Hexagonal Ca2RhZn3 from first principles

The starting structure is a guess, made by putting other elements into another crystal's structure, and relaxing or resizing it with learned potentials.

Method
r2SCAN: meta-GGA DFT (our DFT code), gave the structure
HSE06: hybrid DFT (our DFT code), at the r2SCAN geometry
PBEsol: plane-wave DFT (our DFT code), relaxed for itself
MACE-MPA-0: machine-learned potential, relaxed for itself

Computing times, on virtual CPUs of a shared AMD EPYC server
Method | k-points | One run
r2SCAN (our DFT code) | 7×7×4 | 54 s on 1 CPU
r2SCAN (VASP) | 7×7×4 | not given
PBEsol (our DFT code) | 7×7×4 | 30 s on 1 CPU
r2SCAN+SOC (our DFT code) | 7×7×4 | 63 s on 2 CPUs
HSE06 (our DFT code) | 7×7×4 | 61 s on 8 CPUs
MACE-MPA-0 | n/a | under 1 s on 1 CPU
PBEsol+DMFT (w2dynamics) | 8×8×4 | not given
One run is the wall time to compute the 12-atom cell from scratch, at fixed geometry with those k-points, plus any analysis of its bands, orbitals and charges, which differs between methods. DMFT's k-points and times are for primitive cells, which can have fewer atoms, and one run covers its bands and all the iterations of its loop.

HSE06 tends to make a metal's bands too wide and its moments too large, so a GGA is often nearer to measurement. The density of states is a broadened average over interpolated bands, and can be 20% or more from the value at the Fermi level itself.

Structure
The crystal is hexagonal (P63/mmc). Its primitive cell in POSCAR format:
Ca2RhZn3
1.0
5.371 0 0
-2.6855 4.6515 0
0 0 8.9611
Ca Zn Rh
4 6 2
Direct
0.3333 0.6667 0.0539
0.6667 0.3333 0.9461
0.6667 0.3333 0.5539
0.3333 0.6667 0.4461
0.8387 0.6773 0.25
0.1613 0.3227 0.75
0.1613 0.8387 0.75
0.8387 0.1613 0.25
0.3227 0.1613 0.25
0.6773 0.8387 0.75
0 0 0
0 0 0.5

Properties
Formation energy (eV/atom): r2SCAN gives −0.436, PBEsol gives −0.403, MACE-MPA-0 gives −0.418
Volume per atom (Å³): r2SCAN gives 18.66, PBEsol gives 18.20, MACE-MPA-0 gives 19.19
Bulk modulus (GPa): PBEsol gives 71, MACE-MPA-0 gives 57
Density of states within 0.4 eV of E_F (states/eV per atom): r2SCAN gives 0.49, HSE06 gives 0.43, PBEsol gives 0.51
Shear modulus (GPa): PBEsol gives 31, MACE-MPA-0 gives 27
Debye temperature from elasticity (K): PBEsol gives 292, MACE-MPA-0 gives 276

It has no band gap in r2SCAN. It has none in HSE06 either. Dynamical mean-field theory (PBEsol+DMFT in w2dynamics; U = 4.5 eV and J = 0.67 eV on Rh d) describes the paramagnet at 600 K. Such results depend on U and J. The paramagnet is a Fermi liquid. It has a mass enhancement of 1.0 and no large unscreened d moment.

Stability
At 0 K, PBEsol finds no imaginary vibration at the zone centre.